Relaxed structures: Fm-3m Ni(110) on I-42m Cu2CdGeTe4(110)

6 cells of Ni(110) on 1 of Cu2CdGeTe4(110), with [1-14] along [1-11]; the film is strained by +2.4% and −0.7% in the plane and −1.0% along its normal. The learned potential PET-MAD placed the film on the substrate, for up to three pairs of terminations. DFT then relaxed up to 6 Å on each side of the interface, with the rest of the substrate held and the rest of the film rigid, and the same atoms of each slab alone.

The interface (Cd6Cu12Ge6Ni60Te24), relaxed in r2SCAN+rVV10:
108
Lattice="7.3862 0 0 -2.2611 7.0316 0 0 0 50.4" pbc="T T F"
Te 6.554 1.074 6.736
Cu 4.335 0.611 7.538
Te 5.493 4.441 8.693
Ge 5.101 7.031 8.896
Te 2.536 0.737 9.16
Cd 3.1 3.441 9.574
Te 6.14 0.991 11.032
Cu 6.117 3.588 11.038
Te 1.21 4.488 11.322
Cu 1.556 7.014 11.252
Cd 0 0 13.353
Te 2.683 0.89 13.353
Ge 2.563 3.516 13.353
Te 5.099 4.205 13.353
Te 1.234 4.484 15.404
Cu 3.693 0 15.528
Cu -1.131 3.516 15.528
Te 6.058 0.968 15.652
Ge 0 0 17.704
Te 2.537 0.689 17.704
Cd 2.563 3.516 17.704
Te 5.245 4.406 17.704
Te 6.058 0.968 19.755
Cu 3.693 0 19.879
Cu -1.131 3.516 19.879
Te 1.234 4.484 20.003
Cd 0 0 22.054
Te 2.683 0.89 22.054
Ge 2.563 3.516 22.054
Te 5.099 4.205 22.054
Te 1.234 4.484 24.105
Cu 3.693 0 24.229
Cu -1.131 3.516 24.229
Te 6.058 0.968 24.354
Ge 0 0 26.405
Te 2.537 0.689 26.405
Cd 2.563 3.516 26.405
Te 5.245 4.406 26.405
Te 6.192 0.878 28.531
Cu -1.088 3.474 28.526
Cu 3.742 0.093 28.646
Te 1.238 4.506 28.665
Ge 2.603 1.843 29.985
Te 4.635 3.665 30.509
Cd 2.627 5.719 31
Te 0.242 2.64 31.44
Te -1.128 6.515 31.39
Cu 4.33 1.138 31.513
Ni 6.434 0.495 32.652
Ni 2.232 1.66 32.654
Ni 4.735 5.087 32.686
Ni 5.536 2.827 32.776
Ni 1.57 4.076 32.847
Ni 0.844 6.377 32.788
Ni -0.524 4.597 33.939
Ni 2.83 5.787 33.946
Ni 4.326 1.073 33.961
Ni 0.235 2.263 34.011
Ni 3.536 3.387 33.961
Ni -1.265 6.907 33.983
Ni 6.354 0.495 35.165
Ni 2.275 1.643 35.155
Ni 5.582 2.832 35.179
Ni 1.53 4.013 35.209
Ni 4.826 5.161 35.154
Ni 0.779 6.345 35.191
Ni 4.311 1.071 36.399
Ni 0.246 2.247 36.401
Ni 3.554 3.412 36.404
Ni -0.518 4.586 36.387
Ni 2.809 5.768 36.394
Ni -1.269 6.924 36.389
Ni 6.346 0.484 37.603
Ni 2.278 1.66 37.607
Ni 5.592 2.827 37.612
Ni 1.524 4.007 37.619
Ni 4.837 5.172 37.603
Ni 0.77 6.349 37.613
Ni 4.311 1.073 38.829
Ni 0.241 2.245 38.829
Ni 3.558 3.417 38.829
Ni -0.512 4.588 38.829
Ni 2.804 5.761 38.829
Ni -1.266 6.932 38.829
Ni 6.346 0.487 40.044
Ni 2.276 1.659 40.044
Ni 5.593 2.831 40.044
Ni 1.523 4.003 40.044
Ni 4.839 5.175 40.044
Ni 0.769 6.346 40.044
Ni 4.311 1.073 41.259
Ni 0.241 2.245 41.259
Ni 3.558 3.417 41.259
Ni -0.512 4.588 41.259
Ni 2.804 5.761 41.259
Ni -1.266 6.932 41.259
Ni 6.346 0.487 42.473
Ni 2.276 1.659 42.473
Ni 5.593 2.831 42.473
Ni 1.523 4.003 42.473
Ni 4.839 5.175 42.473
Ni 0.769 6.346 42.473
Ni 4.311 1.073 43.688
Ni 0.241 2.245 43.688
Ni 3.558 3.417 43.688
Ni -0.512 4.588 43.688
Ni 2.804 5.761 43.688
Ni -1.266 6.932 43.688

The strained slab of Fm-3m Ni(110) alone (Ni60), relaxed in r2SCAN+rVV10:
60
Lattice="7.3862 0 0 -2.2611 7.0316 0 0 0 24" pbc="T T F"
Ni 6.344 0.486 6.613
Ni 2.275 1.658 6.613
Ni 5.591 2.83 6.613
Ni 1.521 4.002 6.613
Ni 4.837 5.174 6.613
Ni 0.767 6.346 6.613
Ni 4.309 1.072 7.706
Ni 0.24 2.244 7.706
Ni 3.556 3.416 7.706
Ni -0.514 4.588 7.706
Ni 2.802 5.76 7.706
Ni -1.268 6.932 7.706
Ni 6.344 0.486 8.95
Ni 2.275 1.658 8.95
Ni 5.591 2.83 8.95
Ni 1.521 4.002 8.95
Ni 4.837 5.174 8.95
Ni 0.767 6.346 8.95
Ni 4.309 1.072 10.169
Ni 0.24 2.244 10.169
Ni 3.556 3.416 10.169
Ni -0.514 4.588 10.169
Ni 2.802 5.76 10.169
Ni -1.268 6.932 10.169
Ni 6.344 0.486 11.381
Ni 2.275 1.658 11.381
Ni 5.591 2.83 11.381
Ni 1.521 4.002 11.381
Ni 4.837 5.174 11.381
Ni 0.767 6.346 11.381
Ni 4.309 1.072 12.607
Ni 0.239 2.244 12.607
Ni 3.556 3.416 12.607
Ni -0.514 4.588 12.607
Ni 2.802 5.76 12.607
Ni -1.268 6.932 12.607
Ni 6.344 0.486 13.822
Ni 2.275 1.658 13.822
Ni 5.591 2.83 13.822
Ni 1.521 4.002 13.822
Ni 4.837 5.174 13.822
Ni 0.767 6.346 13.822
Ni 4.309 1.072 15.037
Ni 0.239 2.244 15.037
Ni 3.556 3.416 15.037
Ni -0.514 4.588 15.037
Ni 2.802 5.76 15.037
Ni -1.268 6.932 15.037
Ni 6.344 0.486 16.252
Ni 2.275 1.658 16.252
Ni 5.591 2.83 16.252
Ni 1.521 4.002 16.252
Ni 4.837 5.174 16.252
Ni 0.767 6.346 16.252
Ni 4.309 1.072 17.466
Ni 0.239 2.244 17.466
Ni 3.556 3.416 17.466
Ni -0.514 4.588 17.466
Ni 2.802 5.76 17.466
Ni -1.268 6.932 17.466
